Relaxed point defects in Lu2Mo4O15 (P21/c)

Each is one defect in a periodic cell, named by the atoms that it adds and removes. Nearby atoms may have rearranged, and its site needn't be the most stable one. Unless it was free, the lattice is the bulk crystal's, which may come from another functional.

One interstitial Cu atom (CuLu8Mo16O60, charge +2, atomic moments summing to 1 μB), relaxed in r2SCAN:
85
Lattice="-4.0483 0 -10.1052 6.7438 -9.4864 -0.008 -6.7438 -9.4864 0.008" pbc="T T T"
O 2.664 -9.486 -10.05
Mo -6.837 -7.072 -9.976
Mo -0.093 -6.901 -10.029
O -2.564 -13.167 -9.463
O -2.462 -3.269 -9.276
O -1.22 -5.914 -9.164
O -6.868 -11.145 -9.119
O -6.04 -8.308 -8.955
O -0.415 -11.236 -8.929
O 0.599 -8.085 -8.928
O -7.676 -5.933 -8.935
O -3.54 -16.297 -8.691
O -3.748 -6.836 -8.578
Mo -3.574 -18.052 -8.52
Mo -3.68 -8.577 -8.541
O -4.786 -13.993 -8.266
O -1.989 -8.91 -8.32
O -8.671 -9.017 -8.199
Lu -2.766 -4.945 -7.859
O -4.985 -4.467 -7.918
Lu -2.492 -14.556 -7.625
Lu -0.02 -9.659 -7.36
Lu -6.694 -9.769 -7.322
O 2.234 -9.132 -7.174
O -4.46 -9.287 -7.146
O -0.619 -4.271 -7.136
Mo -5.702 -13.397 -6.817
O -0.666 -13.696 -6.712
O -5.719 -11.684 -6.602
Mo 1.017 -13.256 -6.51
O 0.983 -11.52 -6.54
O -3.366 -12.965 -6.282
O -1.671 -10.593 -6.184
O -3.367 -3.457 -6.236
O -8.25 -10.737 -6.062
O -2.548 -6.249 -6.079
O -2.532 -15.998 -6.019
O -0.345 -8.055 -5.913
O -6.972 -8.135 -5.816
O 1.333 -4.911 -5.287
Mo -2.619 -11.7 -5.232
Mo -2.513 -2.329 -5.135
Mo -1.533 -7.165 -4.975
Mo -1.429 -16.765 -4.876
O 1.368 -14.061 -4.824
O -3.82 -10.845 -4.282
O 3.045 -10.922 -4.207
O -1.52 -12.473 -4.09
O -2.533 -8.246 -4.035
O -1.505 -3.251 -4.03
O 4.372 -8.384 -3.925
O -0.681 -6.034 -3.878
O -0.678 -15.498 -3.832
O 1.717 -7.461 -3.587
Mo 1.683 -5.725 -3.606
O -5.064 -7.294 -3.506
O -3.378 -14.773 -3.39
Mo -5.088 -5.582 -3.282
O -3.43 -5.218 -2.965
O 0.464 -9.835 -2.937
O -6.329 -9.68 -2.945
Lu 2.718 -9.322 -2.756
Lu -4.092 -9.21 -2.775
Lu -1.552 -13.912 -2.481
O 0.937 -5.036 -2.188
Lu -1.28 -4.551 -2.25
O -2.117 -9.954 -1.889
O 0.734 -14.483 -1.84
O 4.689 -10.06 -1.786
Mo -0.469 -10.411 -1.585
Mo -0.364 -0.915 -1.564
O -0.3 -2.655 -1.543
O -0.504 -12.166 -1.432
O -3.106 -13.053 -1.156
O 2.101 -10.911 -1.201
O -4.746 -10.68 -1.151
O 3.089 -7.744 -1.182
O -3.933 -7.836 -0.973
O -2.815 -3.585 -0.928
O -1.59 -6.234 -0.839
O -1.487 -15.314 -0.651
Mo 2.785 -12.088 -0.088
Mo -3.954 -11.914 -0.124
O 0.043 -9.514 -0.052
Cu 0 -14.246 0

One interstitial Al atom (AlLu8Mo16O60, charge +3), loosely relaxed in r2SCAN:
85
Lattice="-4.0483 0 -10.1052 6.7438 -9.4864 -0.008 -6.7438 -9.4864 0.008" pbc="T T T"
Mo -0.153 -6.863 -10.057
Al -3.971 -14.591 -10.013
O 2.675 -9.422 -10.021
Mo -6.788 -7.062 -9.954
O -2.609 -13.387 -9.549
O -2.504 -3.286 -9.277
O -1.309 -5.912 -9.209
O -6.93 -11.155 -9.115
O -3.464 -16.067 -9.047
O -6.009 -8.355 -8.985
O 0.551 -8.034 -8.965
O -0.557 -11.341 -8.85
O -7.549 -5.926 -8.845
Mo -3.532 -17.877 -8.623
O -3.774 -6.863 -8.568
Mo -3.692 -8.604 -8.549
O -4.778 -14.001 -8.34
O -1.992 -8.919 -8.34
O -8.651 -8.836 -8.246
Lu -2.798 -4.967 -7.839
O -5.004 -4.471 -7.835
Lu -2.341 -14.476 -7.537
Lu -0.031 -9.639 -7.395
Lu -6.688 -9.781 -7.332
O 2.279 -8.874 -7.268
O -4.456 -9.323 -7.152
O -0.611 -4.331 -7.17
Mo -5.697 -13.435 -6.867
O -0.619 -13.592 -6.587
O -5.742 -11.726 -6.638
O 1.078 -11.445 -6.571
Mo 1.085 -13.182 -6.431
O -3.345 -12.92 -6.303
O -1.635 -10.56 -6.162
O -3.37 -3.491 -6.185
O -2.524 -16.058 -6.118
O -8.286 -10.74 -6.124
O -2.576 -6.283 -6.068
O -0.342 -8.054 -5.935
O -6.984 -8.179 -5.78
O 1.367 -4.949 -5.348
Mo -2.624 -11.648 -5.23
Mo -2.493 -2.328 -5.133
Mo -1.526 -7.173 -4.979
Mo -1.45 -16.779 -4.889
O 1.352 -13.966 -4.696
O -3.843 -10.779 -4.32
O 3.074 -10.922 -4.195
O -1.572 -12.415 -4.038
O -2.487 -8.244 -3.988
O -1.46 -3.226 -4.038
O 4.334 -8.375 -3.934
O -0.678 -6.005 -3.914
O -0.698 -15.502 -3.849
O 1.672 -7.49 -3.592
O -5.031 -7.273 -3.552
Mo 1.665 -5.754 -3.642
O -3.385 -14.828 -3.43
Mo -5.101 -5.586 -3.226
O 0.458 -9.932 -2.9
O -6.332 -9.645 -2.944
O -3.453 -5.2 -2.891
Lu -4.074 -9.195 -2.756
Lu 2.697 -9.344 -2.742
Lu -1.607 -13.912 -2.497
Lu -1.259 -4.548 -2.256
O 0.947 -5.031 -2.226
O -2.139 -10.039 -1.863
O 4.707 -10.012 -1.757
O 0.7 -14.648 -1.708
Mo -0.49 -10.5 -1.556
O -0.302 -2.627 -1.569
Mo -0.348 -0.889 -1.564
O -0.507 -12.263 -1.364
O -3.174 -13.041 -1.189
O 2.125 -10.995 -1.19
O 3.071 -7.712 -1.225
O -4.797 -10.645 -1.125
O -3.922 -7.775 -0.955
O -2.766 -3.602 -0.866
O -1.551 -6.23 -0.83
O -1.508 -15.223 -0.594
Mo 2.745 -12.19 -0.071
Mo -4.009 -11.918 -0.128
O 0.051 -9.582 -0.051

One interstitial Al atom (AlLu8Mo16O60, charge +1, atomic moments summing to 1.8 μB), loosely relaxed in r2SCAN:
85
Lattice="-4.0483 0 -10.1052 6.7438 -9.4864 -0.008 -6.7438 -9.4864 0.008" pbc="T T T"
Mo -1.242 -11.883 -10.068
O -3.815 -9.679 -10.042
Mo -0.176 -7.112 -10.034
Mo -7.148 -7.495 -9.881
O -2.583 -12.654 -9.261
O -2.45 -3.352 -9.327
O -6.96 -11.137 -9.068
O -1.133 -5.968 -9.122
Al -6.395 -4.91 -9.104
O -0.385 -10.792 -9.022
O -5.925 -8.495 -8.973
O 0.751 -8.16 -8.908
O -3.646 -16.245 -8.818
O -7.776 -6.031 -8.841
Mo -3.587 -17.97 -8.679
O -8.547 -8.754 -8.596
O -3.756 -6.887 -8.58
Mo -3.66 -8.619 -8.457
O -4.88 -4.495 -8.234
O -1.96 -8.817 -8.118
O -4.956 -14.044 -7.954
Lu -2.702 -5.027 -7.901
Lu -2.691 -14.409 -7.838
O -0.45 -13.541 -7.533
Lu -6.679 -9.791 -7.306
Lu 0.057 -9.531 -7.259
O 2.461 -9.1 -7.224
O -4.453 -9.274 -7.041
O -0.775 -4.209 -6.921
Mo 1.193 -13.116 -6.656
Mo -5.834 -13.374 -6.608
O 1.065 -11.402 -6.57
O -5.723 -11.641 -6.514
O -3.241 -12.943 -6.264
O -3.435 -3.537 -6.285
O -2.569 -15.781 -6.134
O -1.496 -10.614 -6.062
O -1.587 -1.28 -6.142
O -7.104 -8.093 -5.969
O -2.567 -6.285 -6.039
O -0.22 -7.9 -5.855
Mo -2.449 -11.784 -5.169
Mo -2.534 -2.39 -5.174
O 1.239 -14.176 -5.063
Mo -1.552 -16.703 -5.021
O 1.272 -4.774 -5.02
Mo -1.524 -7.16 -4.93
O 3.031 -10.971 -4.264
O -3.677 -10.997 -4.192
O -1.391 -12.685 -4.088
O -2.457 -8.375 -4.098
O 4.19 -8.335 -4.132
O -1.537 -3.257 -4.023
O -0.758 -15.584 -3.894
O -4.99 -7.337 -3.695
O -0.788 -6.063 -3.725
O 1.683 -7.39 -3.495
Mo -5.057 -5.607 -3.498
Mo 1.675 -5.657 -3.413
O -3.399 -14.724 -3.183
O -6.283 -9.811 -3.09
O -3.407 -5.145 -3.083
O 0.464 -9.76 -2.88
Lu -4.087 -9.284 -2.892
Lu 2.7 -9.297 -2.818
Lu -1.389 -14.027 -2.31
O 0.793 -14.535 -2.105
Lu -1.42 -4.642 -2.126
O 0.83 -5.052 -1.999
O 4.729 -9.942 -1.941
O -2.104 -9.878 -1.755
Mo -0.365 -0.927 -1.674
O -0.459 -2.666 -1.556
O -0.458 -12.111 -1.5
Mo -0.448 -10.379 -1.524
O 2.257 -11.059 -1.398
O -4.742 -10.788 -1.24
O -4.061 -7.874 -1.187
O -2.961 -13.071 -1.055
O 2.815 -8.07 -0.967
O -1.738 -15.738 -0.934
O -1.857 -6.087 -0.378
O -2.722 -3.715 -0.344
Mo -3.941 -11.957 -0.134
O -6.741 -9.486 -0.068

One interstitial Al atom (AlLu8Mo16O60, charge +2, atomic moments summing to 0.9 μB), loosely relaxed in r2SCAN:
85
Lattice="-4.0483 0 -10.1052 6.7438 -9.4864 -0.008 -6.7438 -9.4864 0.008" pbc="T T T"
Mo -1.212 -11.901 -10.07
O -3.815 -9.688 -10.06
Mo -0.179 -7.132 -10.032
Mo -7.108 -7.431 -9.871
O -2.474 -3.391 -9.354
O -2.566 -12.652 -9.27
O -6.017 -8.554 -9.082
O -1.121 -5.987 -9.102
O -7.028 -11.134 -9.043
O -0.349 -10.838 -9.007
Al -6.419 -4.874 -9.042
O 0.759 -8.186 -8.916
O -3.694 -16.191 -8.776
O -7.804 -6.048 -8.847
Mo -3.607 -17.916 -8.669
O -3.77 -6.93 -8.659
O -8.551 -8.625 -8.574
Mo -3.585 -8.654 -8.496
O -4.887 -4.53 -8.205
O -1.904 -8.827 -8.106
O -4.987 -13.976 -7.957
Lu -2.703 -5.055 -7.907
Lu -2.746 -14.365 -7.813
O -0.463 -13.571 -7.499
Lu -6.71 -9.811 -7.292
Lu 0.098 -9.544 -7.238
O 2.462 -9.104 -7.228
O -4.476 -9.29 -7.135
O -0.809 -4.198 -6.912
Mo -5.872 -13.355 -6.592
Mo 1.194 -13.14 -6.621
O 1.08 -11.431 -6.552
O -5.769 -11.623 -6.452
O -3.25 -12.917 -6.264
O -3.442 -3.556 -6.278
O -1.644 -1.255 -6.179
O -2.524 -15.748 -6.136
O -2.576 -6.335 -6.07
O -1.469 -10.619 -6.049
O -7.082 -8.085 -5.981
O -0.202 -7.913 -5.842
Mo -2.435 -11.784 -5.165
Mo -2.549 -2.383 -5.195
Mo -1.529 -16.694 -5.026
O 1.234 -14.18 -5.038
O 1.276 -4.796 -5.04
Mo -1.522 -7.174 -4.939
O 3.035 -10.977 -4.258
O -3.682 -11 -4.208
O 4.181 -8.32 -4.165
O -1.397 -12.7 -4.08
O -2.447 -8.386 -4.093
O -1.505 -3.223 -4.054
O -0.73 -15.601 -3.875
O -0.818 -6.041 -3.747
O -4.953 -7.339 -3.612
O 1.661 -7.38 -3.467
Mo -5.063 -5.607 -3.46
Mo 1.666 -5.646 -3.413
O -3.409 -14.722 -3.171
O -6.277 -9.783 -3.108
O -3.418 -5.106 -3.057
O 0.49 -9.798 -2.897
Lu -4.071 -9.327 -2.908
Lu 2.71 -9.275 -2.824
Lu -1.393 -14.041 -2.3
Lu -1.411 -4.533 -2.225
O 0.796 -14.558 -2.059
O 0.796 -5.007 -2.024
O 4.749 -9.845 -1.936
O -2.089 -9.943 -1.799
Mo -0.354 -0.861 -1.679
Mo -0.431 -10.416 -1.55
O -0.504 -2.599 -1.557
O -0.413 -12.145 -1.509
O 2.323 -11.056 -1.394
O -4.762 -10.801 -1.251
O -3.974 -7.967 -1.126
O -2.946 -13.06 -1.042
O -1.75 -15.762 -0.942
O 2.786 -8.079 -0.949
O -1.88 -6.164 -0.363
O -2.713 -3.784 -0.343
Mo -3.966 -11.97 -0.137
O -6.689 -9.402 -0.087

One interstitial N atom (Lu8Mo16NO60, charge -3), loosely relaxed in r2SCAN:
85
Lattice="-4.0483 0 -10.1052 6.7438 -9.4864 -0.008 -6.7438 -9.4864 0.008" pbc="T T T"
O -4.094 -9.54 -9.996
Mo -6.993 -7.001 -10.044
Mo -0.133 -7.022 -9.984
N -0.179 -10.732 -9.341
O -2.409 -3.304 -9.274
O -1.263 -15.44 -9.104
O -2.406 -12.646 -9.102
O -1.073 -5.868 -9.068
O -6.939 -11.017 -9.026
O -6.136 -8.129 -8.97
O 0.246 -13.224 -8.932
O 0.688 -8.114 -8.846
O -3.577 -6.832 -8.835
O -3.728 -16.288 -8.595
Mo -3.703 -18.024 -8.544
Mo -3.641 -8.536 -8.514
O -8.761 -8.929 -8.321
O -1.99 -8.926 -8.141
O -4.984 -13.882 -8.008
Lu -2.76 -14.363 -7.838
Lu -2.656 -4.963 -7.769
Lu 0.024 -9.79 -7.351
O -4.757 -5.04 -7.422
Mo 0.615 -13.419 -7.259
Lu -6.762 -9.569 -7.321
O 2.259 -9.262 -7.164
O -4.569 -9.033 -7.097
O 0.875 -11.727 -6.753
O -0.663 -4.243 -6.837
O -0.955 -14.044 -6.643
Mo -5.76 -13.239 -6.578
O -5.823 -11.494 -6.535
O -3.098 -3.274 -6.351
O -3.449 -12.853 -6.232
O -7.265 -7.828 -6.086
O -2.454 -6.421 -6.131
O -2.971 -15.768 -6
O -1.58 -10.645 -6.035
O -8.295 -10.427 -5.99
O -0.203 -8.085 -5.856
Mo -2.471 -2.177 -5.15
Mo -2.57 -11.76 -5.128
Mo -1.74 -16.589 -5.036
O 1.259 -14.19 -4.954
O -5.385 -14.109 -4.96
Mo -1.418 -7.209 -4.948
O -3.766 -10.873 -4.192
O 2.97 -10.938 -4.207
O 4.172 -8.34 -4.126
O -1.367 -3.053 -4.076
O -1.578 -12.645 -3.99
O -2.371 -8.325 -3.986
O -0.947 -15.533 -3.865
O -0.637 -5.996 -3.9
O -4.991 -7.391 -3.763
Mo -4.967 -5.613 -3.57
O 1.69 -7.349 -3.459
Mo 1.666 -5.605 -3.393
O -3.247 -5.239 -3.318
O -3.423 -14.678 -3.049
O -6.245 -9.729 -3.01
O 0.399 -9.712 -3.033
Lu 2.635 -9.304 -2.767
Lu -4.047 -9.175 -2.822
Lu -1.308 -14.028 -2.279
Lu -1.462 -4.412 -2.305
O 0.854 -14.556 -2.15
O 4.705 -9.927 -1.999
O 0.796 -4.977 -2.017
O -1.993 -9.953 -1.781
Mo -0.302 -10.402 -1.574
Mo -0.393 -0.846 -1.636
O -0.387 -12.139 -1.546
O -0.353 -2.574 -1.502
O 3.751 -12.782 -1.358
O -4.68 -10.736 -1.185
O 1.866 -10.686 -1.214
O -3.99 -7.865 -1.071
O -2.888 -13.007 -0.975
O 2.878 -7.913 -0.99
O -1.766 -6.08 -0.858
O -1.619 -15.658 -0.82
O -0.018 -18.853 -0.075
Mo -3.893 -11.892 -0.078
Mo 2.868 -11.836 -0.086

One interstitial N atom (Lu8Mo16NO60, charge -1), loosely relaxed in r2SCAN:
85
Lattice="-4.0483 0 -10.1052 6.7438 -9.4864 -0.008 -6.7438 -9.4864 0.008" pbc="T T T"
O -4.035 -18.951 -10.101
O -4.063 -9.597 -10.076
Mo -6.933 -7.008 -10.021
Mo -0.188 -7.047 -9.996
O -2.405 -12.738 -9.263
O -2.387 -3.281 -9.292
O -1.124 -15.372 -9.061
O -6.913 -11.006 -9.113
O -0.118 -11.038 -9.109
O -6.09 -8.177 -8.974
O -1.094 -5.906 -9.039
O 0.666 -8.197 -8.922
O -3.565 -6.888 -8.859
O -3.693 -16.259 -8.646
Mo -3.619 -8.59 -8.565
Mo -3.658 -17.993 -8.532
O -8.717 -8.875 -8.267
O -1.955 -9.005 -8.245
N -5.095 -4.439 -8.223
O -4.967 -13.919 -8.036
Lu -2.793 -4.959 -7.851
Lu -2.699 -14.385 -7.815
Lu 0.047 -9.715 -7.31
Lu -6.741 -9.645 -7.347
O -4.902 -5.459 -7.2
O -4.508 -9.096 -7.144
O 2.277 -9.135 -7.127
O -0.737 -4.156 -6.931
O -0.837 -13.593 -6.827
Mo -5.806 -13.265 -6.65
Mo 0.902 -13.287 -6.648
O -5.774 -11.521 -6.577
O 1.032 -11.528 -6.547
O -3.377 -3.449 -6.252
O -3.423 -12.892 -6.245
O -2.627 -15.787 -6.074
O -8.35 -10.646 -6.141
O -1.573 -10.644 -6.078
O -2.446 -6.384 -6.148
O -7.097 -8.021 -5.91
O -0.218 -8.081 -5.85
Mo -2.559 -11.762 -5.162
Mo -2.547 -2.287 -5.188
O 1.317 -4.707 -5.067
Mo -1.56 -16.656 -4.969
Mo -1.454 -7.2 -4.961
O 1.205 -13.99 -4.836
O -3.756 -10.865 -4.236
O 3.023 -10.909 -4.211
O -1.465 -3.142 -4.084
O -1.558 -12.626 -4.003
O -2.438 -8.303 -4.019
O 4.234 -8.31 -4.048
O -0.76 -15.531 -3.853
O -0.688 -6.006 -3.873
O -5.003 -7.322 -3.672
O 1.7 -7.36 -3.551
Mo -5.019 -5.577 -3.458
Mo 1.703 -5.619 -3.478
O -3.368 -14.716 -3.194
O -3.331 -5.184 -3.199
O -6.309 -9.674 -2.985
O 0.44 -9.718 -2.971
Lu -4.076 -9.193 -2.816
Lu 2.678 -9.246 -2.786
Lu -1.347 -14.018 -2.28
Lu -1.367 -4.489 -2.3
O 0.869 -4.968 -2.085
O 0.862 -14.558 -2.019
O -2.086 -10.006 -1.862
O 4.684 -9.929 -1.849
Mo -0.41 -10.403 -1.605
Mo -0.384 -0.855 -1.597
O -0.355 -12.138 -1.545
O -0.393 -2.594 -1.541
O 2.055 -10.761 -1.215
O -4.73 -10.75 -1.233
O -2.922 -13.02 -1.044
O -3.958 -7.867 -1.03
O 2.775 -7.908 -0.989
O -2.931 -3.548 -1.031
O -1.705 -15.679 -0.865
O -1.694 -6.17 -0.895
Mo -3.899 -11.892 -0.127
Mo 2.865 -11.902 -0.106

One interstitial N atom (Lu8Mo16NO60, charge +1), loosely relaxed in r2SCAN:
85
Lattice="-4.0483 0 -10.1052 6.7438 -9.4864 -0.008 -6.7438 -9.4864 0.008" pbc="T T T"
Mo -0.09 -7.052 -9.983
Mo -6.914 -7.046 -10.023
O -2.333 -12.838 -9.258
O -2.328 -3.229 -9.185
O -1.17 -15.442 -9.136
O -6.813 -10.97 -9.133
O -1.042 -5.891 -9.088
O -0.079 -11.053 -9.027
N -2.589 -10.03 -8.851
O 0.64 -8.219 -8.83
O -6.007 -8.139 -8.821
O -3.526 -6.903 -8.769
Mo -4.056 -8.558 -8.704
O -3.686 -16.318 -8.623
Mo -3.591 -18.046 -8.539
O -8.631 -8.887 -8.331
O -1.984 -9.14 -8.231
O -4.942 -13.971 -8.002
O -4.896 -4.595 -8.033
Lu -2.654 -4.984 -7.857
Lu -2.713 -14.45 -7.821
Lu -6.802 -9.762 -7.255
Lu 0.229 -9.765 -7.21
O -4.522 -9.244 -7.175
O 2.394 -9.237 -7.118
O -0.676 -13.739 -6.954
O -0.708 -4.278 -6.871
Mo 1.007 -13.402 -6.662
Mo -5.784 -13.352 -6.601
O 1.095 -11.664 -6.529
O -5.799 -11.61 -6.507
O -3.321 -12.939 -6.265
O -3.352 -3.552 -6.201
O -1.678 -1.199 -6.153
O -2.54 -15.825 -6.078
O -1.498 -10.692 -6.126
O -2.569 -6.368 -6.125
O -7.049 -8.085 -5.851
O -0.31 -8.077 -5.903
Mo -2.506 -11.783 -5.182
Mo -2.565 -2.338 -5.155
O -5.418 -4.828 -5.066
O -5.348 -14.262 -5.03
Mo -1.515 -7.183 -4.973
Mo -1.516 -16.686 -4.931
O -3.765 -10.891 -4.348
O 2.998 -10.973 -4.185
O -1.444 -3.132 -4.052
O -1.523 -12.643 -4
O -2.488 -8.28 -4.027
O 4.24 -8.31 -4.015
O -0.719 -6.001 -3.892
O -0.713 -15.526 -3.841
O -5.046 -7.402 -3.491
O 1.65 -7.413 -3.471
Mo -5.025 -5.664 -3.44
Mo 1.709 -5.671 -3.419
O -3.351 -5.245 -3.185
O -3.36 -14.793 -3.111
O 0.474 -9.913 -3.149
O -6.325 -9.795 -2.995
Lu -4.088 -9.321 -2.85
Lu 2.672 -9.279 -2.767
Lu -1.375 -4.472 -2.296
Lu -1.35 -14.016 -2.235
O 0.882 -14.491 -2.068
O -2.131 -10.185 -2.118
O 0.841 -4.995 -2.062
Mo -0.445 -10.424 -1.754
O 4.666 -10.016 -1.841
Mo -0.398 -0.91 -1.581
O -0.377 -2.642 -1.458
O -0.352 -12.135 -1.427
O -4.715 -10.766 -1.189
O 3.775 -12.906 -1.071
O 1.966 -10.647 -1.095
O -2.932 -13.048 -1
O -3.826 -7.979 -1.032
O 2.892 -7.931 -0.965
O -1.568 -15.712 -0.829
O -1.715 -6.129 -0.842
O -0.265 -9.148 -0.395
Mo -3.856 -11.882 -0.085
O 0.007 -18.928 -0.007
Mo 2.847 -11.842 -0.045

One interstitial N atom (Lu8Mo16NO60, charge +3), loosely relaxed in r2SCAN:
85
Lattice="-4.0483 0 -10.1052 6.7438 -9.4864 -0.008 -6.7438 -9.4864 0.008" pbc="T T T"
Mo -0.165 -7.102 -10.05
Mo -7.628 -7.707 -9.458
O -2.301 -12.816 -9.291
N -5.68 -4.564 -9.287
O -2.377 -3.3 -9.262
O -1.233 -15.548 -9.055
O -0.022 -11.137 -9.052
O -1.077 -5.951 -9.124
O -6.927 -10.984 -9.031
O 0.712 -8.268 -8.906
O -6.096 -8.211 -8.784
Mo -4.026 -18.015 -8.596
Mo -3.613 -8.621 -8.558
O -3.685 -6.878 -8.575
O -3.822 -16.305 -8.48
O -8.808 -8.792 -8.522
O -1.916 -8.969 -8.363
O -4.928 -4.413 -8.16
O -4.959 -13.918 -8.055
Lu -2.621 -5.028 -7.884
Lu -2.735 -14.381 -7.838
Lu -0.107 -9.75 -7.289
Lu -6.575 -9.852 -7.152
O 2.234 -9.369 -7.178
O -4.393 -9.342 -7.167
O -0.563 -13.678 -6.963
O -0.749 -4.218 -6.936
Mo -5.803 -13.396 -6.62
Mo 1.01 -13.211 -6.44
O -3.548 -3.486 -6.386
O -5.738 -11.672 -6.35
O -1.672 -1.225 -6.257
O -3.354 -13.036 -6.201
O 0.865 -11.533 -6.185
O -2.411 -15.774 -6.129
O -1.684 -10.697 -6.125
O -2.583 -6.286 -6.066
O -0.319 -8.026 -5.958
O -7.03 -8.126 -5.884
Mo -2.587 -2.353 -5.294
Mo -2.558 -11.848 -5.131
O 1.321 -4.953 -5.146
Mo -1.461 -16.679 -4.961
Mo -1.547 -7.216 -4.982
O 1.283 -14.145 -4.929
O 3.053 -10.969 -4.282
O -3.773 -11.053 -4.157
O -1.499 -3.231 -4.229
O -1.436 -12.684 -4.063
O -2.515 -8.397 -4.135
O 4.232 -8.277 -4.092
O -0.633 -15.544 -3.837
O -0.781 -6.117 -3.807
O 1.682 -7.429 -3.486
Mo 1.743 -5.695 -3.476
O -5.044 -7.441 -3.427
Mo -5.073 -5.713 -3.335
O -3.33 -14.767 -3.196
O -6.258 -9.812 -3.113
O -3.393 -5.294 -3.137
O 0.488 -9.852 -3.018
Lu -4.007 -9.341 -2.825
Lu 2.694 -9.3 -2.826
Lu -1.379 -4.455 -2.42
Lu -1.36 -14.003 -2.264
O 0.85 -4.982 -2.161
O 4.721 -9.967 -1.954
O 0.866 -14.61 -1.925
O -2.046 -10.111 -1.913
Mo -0.35 -0.896 -1.709
Mo -0.364 -10.442 -1.614
O -0.366 -2.629 -1.626
O -0.3 -12.174 -1.485
O 3.791 -12.933 -1.232
O -4.748 -10.716 -1.143
O 2.071 -10.687 -1.106
O -3.676 -7.931 -1.072
O -2.912 -12.992 -1.009
O 2.822 -7.946 -1.03
O -1.68 -15.743 -0.888
O -0.008 -18.828 -0.136
Mo -3.89 -11.884 -0.076
Mo 2.921 -11.9 -0.12
O -0.949 -5.062 -0.072
O -0.046 -9.446 -0.036

One interstitial N atom (Lu8Mo16NO60, charge -2, atomic moments summing to 0.7 μB), loosely relaxed in r2SCAN:
85
Lattice="-4.0483 0 -10.1052 6.7438 -9.4864 -0.008 -6.7438 -9.4864 0.008" pbc="T T T"
O -4.076 -9.529 -10.035
Mo -6.964 -6.996 -10.023
Mo -0.14 -7.031 -9.99
O -2.438 -12.781 -9.252
N -0.153 -10.792 -9.274
O -2.398 -3.305 -9.274
O -6.938 -10.999 -9.059
O -1.067 -5.876 -9.068
O -1.2 -15.427 -9.045
O -6.112 -8.151 -8.973
O 0.222 -12.976 -8.878
O 0.67 -8.152 -8.862
O -3.564 -6.855 -8.783
O -3.722 -16.293 -8.618
Mo -3.696 -18.029 -8.543
Mo -3.624 -8.56 -8.51
O -8.755 -8.926 -8.319
O -1.971 -8.971 -8.164
O -4.973 -13.904 -8.011
Lu -2.764 -14.408 -7.811
Lu -2.667 -4.957 -7.777
O -4.804 -4.977 -7.561
Lu 0.045 -9.746 -7.272
Lu -6.765 -9.59 -7.327
Mo 0.636 -13.324 -7.201
O 2.271 -9.231 -7.143
O -4.546 -9.079 -7.105
O -0.667 -4.254 -6.851
O -0.953 -13.926 -6.648
Mo -5.766 -13.25 -6.593
O 0.93 -11.669 -6.615
O -5.829 -11.507 -6.557
O -3.444 -12.845 -6.25
O -3.119 -3.302 -6.328
O -7.222 -7.85 -6.064
O -2.493 -6.406 -6.121
O -2.911 -15.791 -6.01
O -1.578 -10.636 -6.025
O -8.312 -10.446 -6.005
O -0.235 -8.059 -5.834
O 1.289 -14.194 -5.051
Mo -2.583 -11.75 -5.128
Mo -2.49 -2.18 -5.148
Mo -1.692 -16.604 -5.021
O -5.382 -14.108 -4.971
Mo -1.459 -7.186 -4.933
O -3.785 -10.85 -4.216
O 2.958 -10.922 -4.202
O 4.218 -8.339 -4.087
O -1.394 -3.04 -4.056
O -1.604 -12.621 -3.967
O -2.404 -8.304 -3.973
O -0.907 -15.507 -3.887
O -0.646 -5.986 -3.89
O -5.032 -7.377 -3.759
Mo -4.971 -5.596 -3.627
O 1.707 -7.347 -3.507
Mo 1.692 -5.603 -3.413
O -3.246 -5.264 -3.36
O -3.396 -14.688 -3.074
O -6.299 -9.747 -2.995
O 0.42 -9.697 -2.966
Lu 2.659 -9.266 -2.79
Lu -4.1 -9.165 -2.824
Lu -1.3 -14.016 -2.276
Lu -1.432 -4.46 -2.336
O 0.877 -14.486 -2.215
O 0.823 -4.982 -2.032
O 4.668 -9.947 -1.939
O -2.065 -9.973 -1.819
Mo -0.388 -10.375 -1.567
Mo -0.42 -0.875 -1.612
O -0.363 -12.109 -1.516
O -0.409 -2.606 -1.477
O 3.684 -12.934 -1.333
O -4.708 -10.752 -1.203
O 1.976 -10.706 -1.151
O -3.961 -7.844 -1.063
O -2.883 -13.003 -0.987
O 2.845 -7.913 -0.984
O -1.63 -15.677 -0.841
O -1.733 -6.074 -0.832
O -0.022 -18.889 -0.056
Mo -3.897 -11.892 -0.093
Mo 2.834 -11.935 -0.139
